Relaxed point defects in MnTaPt2 (P4/mmm)

Each is one defect in a periodic cell, named by the atoms that it adds and removes. Nearby atoms may have rearranged, and its site needn't be the most stable one. Unless it was free, the lattice is the bulk crystal's, which may come from another functional.

One Mn vacancy (Mn15Pt32Ta16, net moment 4.7 μB), relaxed in r2SCAN:
63
Lattice="-5.6497 -5.6497 7.7491 -5.6497 5.6497 7.7491 -22.5987 0 15.4982" pbc="T T T"
Ta -2.825 -2.825 3.875
Ta -5.65 0 3.875
Ta -2.825 2.825 3.875
Pt -7.057 -1.415 5.857
Pt -7.057 1.415 5.857
Mn -5.65 -2.919 7.749
Mn -8.46 -2.839 7.749
Mn -11.299 0 7.749
Mn -8.471 0 7.749
Mn -5.65 0 7.749
Mn -8.46 2.839 7.749
Mn -5.65 2.919 7.749
Pt -9.886 -1.413 9.639
Pt -7.057 -1.415 9.641
Pt -9.886 1.413 9.639
Pt -7.057 1.415 9.641
Pt -7.059 -4.241 9.667
Pt -7.059 4.241 9.667
Ta -14.124 -2.825 11.624
Ta -11.299 -2.829 11.613
Ta -16.949 0 11.624
Ta -14.128 0 11.613
Ta -11.299 0 11.626
Ta -8.471 0 11.613
Ta -14.124 2.825 11.624
Ta -11.299 2.829 11.613
Pt -15.536 -4.236 13.608
Pt -18.364 -1.408 13.606
Pt -15.534 -1.408 13.606
Pt -12.708 -1.409 13.58
Pt -18.364 1.408 13.606
Pt -15.534 1.408 13.606
Pt -12.708 1.409 13.58
Pt -15.536 4.236 13.608
Mn -19.788 -2.811 15.498
Mn -16.949 -2.821 15.498
Mn -19.868 0 15.498
Mn -16.949 0 15.498
Mn -14.031 0 15.498
Mn -19.788 2.811 15.498
Mn -16.949 2.821 15.498
Pt -18.362 -4.236 17.388
Pt -21.19 -1.409 17.416
Pt -18.364 -1.408 17.391
Pt -15.534 -1.408 17.391
Pt -21.19 1.409 17.416
Pt -18.364 1.408 17.391
Pt -15.534 1.408 17.391
Pt -18.362 4.236 17.388
Ta -22.599 -2.829 19.383
Ta -25.427 0 19.383
Ta -22.599 0 19.37
Ta -19.77 0 19.383
Ta -22.599 2.829 19.383
Pt -26.84 -4.241 21.329
Pt -26.84 4.241 21.329
Pt -26.841 -1.415 21.355
Pt -24.012 -1.413 21.357
Pt -26.841 1.415 21.355
Pt -24.012 1.413 21.357
Mn -25.427 0 23.247
Pt -26.841 -1.415 25.14
Pt -26.841 1.415 25.14
